Relaxed structures: Fm-3m Al(110) on Immm V3B4(110)

5 cells of Al(110) on 2 of V3B4(110), with [1-11] along [1-11]; the film is strained by +1.7% and −2.1% in the plane and +0.3% along its normal. The learned potential PET-MAD placed the film on the substrate, for up to three pairs of terminations. DFT then relaxed up to 6 Å on each side of the interface, with the rest of the substrate held and the rest of the film rigid, and the same atoms of each slab alone.

The interface (Al45B40V30), relaxed in r2SCAN+rVV10:
115
Lattice="-2.1175 6.574 0 -8.4701 0 0 0 0 35.84" pbc="T T F"
B -8.681 0.826 6.713
B -4.446 0.826 6.713
B -6.564 5.748 6.715
B -2.329 5.748 6.715
V -6.635 0 6.847
V -2.4 0 6.847
B -5.527 1.824 7.593
B -1.292 1.824 7.593
B -7.646 4.751 7.595
B -3.411 4.751 7.595
V -7.65 2.446 7.774
V -3.415 2.446 7.774
V -9.768 4.129 7.774
V -5.533 4.129 7.774
B -6.519 0.871 8.796
B -2.284 0.871 8.796
B -8.637 5.703 8.797
B -4.402 5.703 8.797
V -6.538 6.572 8.841
V -2.303 6.572 8.841
B -7.566 1.796 9.845
B -3.331 1.796 9.845
V -5.445 2.473 9.834
V -1.21 2.473 9.834
V -7.562 4.101 9.834
V -3.327 4.101 9.834
B -9.683 4.778 9.846
B -5.448 4.778 9.846
V -6.477 0 10.917
V -2.242 0 10.917
B -8.596 0.861 10.908
B -4.361 0.861 10.908
B -6.478 5.713 10.909
B -2.243 5.713 10.909
B -5.395 1.801 11.961
B -1.162 1.8 11.965
V -7.51 2.465 11.955
V -3.279 2.465 11.963
V -9.632 4.108 11.956
V -5.396 4.109 11.957
B -7.514 4.772 11.963
B -3.28 4.775 11.964
V -0.083 0.003 13.011
B -6.432 0.864 13.015
B -2.201 0.867 13.029
B -8.551 5.707 13.016
B -4.315 5.711 13.027
V -6.428 6.572 13.029
B -7.469 1.807 14.076
B -3.237 1.798 14.102
V -5.349 2.458 14.092
V -1.113 2.482 14.083
V -7.475 4.106 14.093
V -3.233 4.098 14.087
B -9.591 4.773 14.09
B -5.364 4.775 14.077
V -6.389 0.002 15.037
V -2.15 0.001 15.08
B -8.513 0.87 15.116
B -2.163 5.712 15.139
B -4.221 0.844 15.222
B -6.356 5.71 15.212
V -5.322 4.038 16.149
B -5.318 1.733 16.173
B -1.121 1.798 16.151
V -7.417 2.426 16.222
V -3.188 2.506 16.244
B -7.413 4.769 16.2
B -3.241 4.775 16.165
V -9.523 4.173 16.252
Al -0.153 0.027 17.183
Al -8.064 6.48 17.548
Al -5.152 2.341 18.225
Al -0.85 2.435 18.172
Al -4.016 4.802 18.232
Al -7.155 4.136 18.348
Al -9.94 4.969 19.131
Al -5.853 6.514 19.319
Al -7.309 1.211 19.432
Al -2.922 2.577 19.601
Al -1.247 0.4 20.372
Al -8.866 3.082 20.824
Al -7.964 5.663 20.784
Al -5.153 1.815 20.92
Al -4.374 4.463 20.873
Al -1.966 5.103 22.127
Al -7.476 1.111 22.235
Al -2.735 2.438 22.284
Al -6.607 3.761 22.266
Al -5.719 6.407 22.251
Al -1.3 0.474 23.677
Al -5.112 1.788 23.677
Al -8.924 3.103 23.677
Al -4.265 4.418 23.677
Al -8.076 5.733 23.677
Al -7.442 1.13 25.12
Al -2.783 2.445 25.12
Al -6.595 3.759 25.12
Al -1.936 5.074 25.12
Al -5.748 6.389 25.12
Al -1.299 0.472 26.488
Al -5.111 1.787 26.488
Al -8.923 3.101 26.488
Al -4.264 4.416 26.488
Al -8.076 5.731 26.488
Al -7.441 1.121 27.967
Al -2.783 2.436 27.967
Al -6.594 3.751 27.967
Al -1.936 5.065 27.967
Al -5.747 6.38 27.967
Al -1.301 0.462 29.285
Al -5.112 1.777 29.285
Al -8.924 3.091 29.285
Al -4.265 4.406 29.285
Al -8.077 5.721 29.285

The strained slab of Fm-3m Al(110) alone (Al45), relaxed in r2SCAN+rVV10:
45
Lattice="-2.1175 6.574 0 -8.4701 0 0 0 0 25.6" pbc="T T F"
Al -1.293 0.455 7.183
Al -5.105 1.77 7.183
Al -8.916 3.085 7.183
Al -4.258 4.399 7.183
Al -8.069 5.714 7.182
Al -7.434 1.113 8.538
Al -2.775 2.428 8.538
Al -6.587 3.743 8.539
Al -1.928 5.058 8.538
Al -5.74 6.373 8.538
Al -1.293 0.458 9.964
Al -5.104 1.772 9.964
Al -8.916 3.087 9.964
Al -4.257 4.402 9.964
Al -8.069 5.717 9.964
Al -7.433 1.117 11.343
Al -2.775 2.432 11.343
Al -6.586 3.747 11.343
Al -1.928 5.061 11.343
Al -5.739 6.376 11.343
Al -1.292 0.463 12.79
Al -5.104 1.777 12.79
Al -8.915 3.092 12.79
Al -4.256 4.407 12.79
Al -8.068 5.722 12.79
Al -7.433 1.119 14.234
Al -2.775 2.433 14.234
Al -6.586 3.748 14.234
Al -1.928 5.063 14.234
Al -5.739 6.378 14.234
Al -1.291 0.461 15.601
Al -5.103 1.776 15.601
Al -8.914 3.09 15.601
Al -4.256 4.405 15.601
Al -8.067 5.72 15.601
Al -7.433 1.11 17.081
Al -2.775 2.425 17.081
Al -6.586 3.74 17.081
Al -1.927 5.054 17.081
Al -5.739 6.369 17.081
Al -1.292 0.451 18.398
Al -5.104 1.766 18.398
Al -8.915 3.08 18.398
Al -4.257 4.395 18.398
Al -8.068 5.71 18.398

The interface (Al45B40V30), relaxed in r2SCAN+rVV10:
115
Lattice="-2.1175 6.574 0 -8.4701 0 0 0 0 35.84" pbc="T T F"
B -5.478 1.861 6.805
B -1.243 1.861 6.805
B -7.595 4.718 6.804
B -3.36 4.718 6.804
V -7.647 2.511 6.889
V -3.412 2.511 6.889
V -9.766 4.068 6.887
V -5.531 4.068 6.887
B -6.546 0.854 7.695
B -2.311 0.854 7.695
B -8.665 5.721 7.697
B -4.43 5.721 7.697
V -4.445 0 7.888
V -0.21 0 7.888
B -7.554 1.77 8.898
B -3.318 1.77 8.898
V -5.451 2.48 8.921
V -1.216 2.48 8.921
V -7.569 4.094 8.92
V -3.334 4.094 8.92
B -9.672 4.804 8.898
B -5.437 4.804 8.898
V -6.487 0 9.949
V -2.252 0 9.949
B -8.608 0.859 9.946
B -4.373 0.859 9.946
B -6.49 5.715 9.947
B -2.255 5.715 9.947
B -5.399 1.796 11.012
B -1.164 1.796 11.012
V -7.518 2.471 11.014
V -3.283 2.471 11.014
V -9.636 4.103 11.014
V -5.401 4.103 11.014
B -7.517 4.778 11.012
B -3.282 4.778 11.012
V -4.32 0 12.06
B -6.441 0.859 12.064
B -2.204 0.86 12.065
B -8.558 5.711 12.069
B -4.321 5.712 12.066
V -2.202 6.573 12.065
B -7.476 1.798 13.13
B -3.24 1.805 13.126
V -5.362 2.46 13.121
V -1.123 2.457 13.125
V -7.478 4.106 13.121
V -3.238 4.112 13.128
B -9.592 4.767 13.14
B -5.358 4.766 13.128
V -2.15 0.002 14.191
B -8.517 0.858 14.184
B -4.284 0.868 14.162
B -6.396 5.711 14.155
B -2.158 5.711 14.189
V -8.502 6.572 14.192
V -7.433 2.439 15.231
V -3.201 2.463 15.23
B -7.442 4.805 15.216
B -3.215 4.799 15.234
B -5.319 1.789 15.257
B -1.085 1.784 15.258
V -9.551 4.114 15.287
V -5.319 4.111 15.257
V -4.235 0.014 16.163
V -2.135 6.559 16.244
B -2.146 0.842 16.297
B -6.377 0.851 16.305
B -8.488 5.743 16.314
B -4.283 5.74 16.286
Al -7.332 4.076 17.227
Al -3.026 4.219 17.292
Al -5.073 2.417 17.411
Al -0.971 2.355 17.389
Al -7.706 6.534 18.33
Al -2.619 0.024 18.384
Al -7.412 1.794 19.157
Al -1.869 5.7 19.193
Al -2.788 2.739 19.434
Al -6.449 4.419 19.585
Al -1.213 0.935 20.68
Al -5.103 2.24 20.687
Al -8.909 3.606 20.677
Al -4.136 4.913 20.66
Al -8.088 6.232 20.863
Al -3.554 0.285 22.091
Al -7.426 1.64 22.145
Al -2.753 2.918 22.174
Al -6.537 4.231 22.241
Al -1.894 5.552 22.169
Al -1.255 0.953 23.589
Al -5.066 2.268 23.589
Al -8.878 3.583 23.589
Al -4.219 4.898 23.589
Al -8.031 6.213 23.589
Al -3.584 0.294 25.033
Al -7.396 1.609 25.033
Al -2.737 2.924 25.033
Al -6.549 4.239 25.033
Al -1.89 5.554 25.033
Al -1.254 0.951 26.401
Al -5.065 2.266 26.401
Al -8.877 3.581 26.401
Al -4.218 4.896 26.401
Al -8.03 6.211 26.401
Al -3.584 0.286 27.88
Al -7.396 1.601 27.88
Al -2.737 2.915 27.88
Al -6.549 4.23 27.88
Al -1.89 5.545 27.88
Al -1.255 0.941 29.198
Al -5.066 2.256 29.198
Al -8.878 3.571 29.198
Al -4.22 4.886 29.198
Al -8.031 6.2 29.198
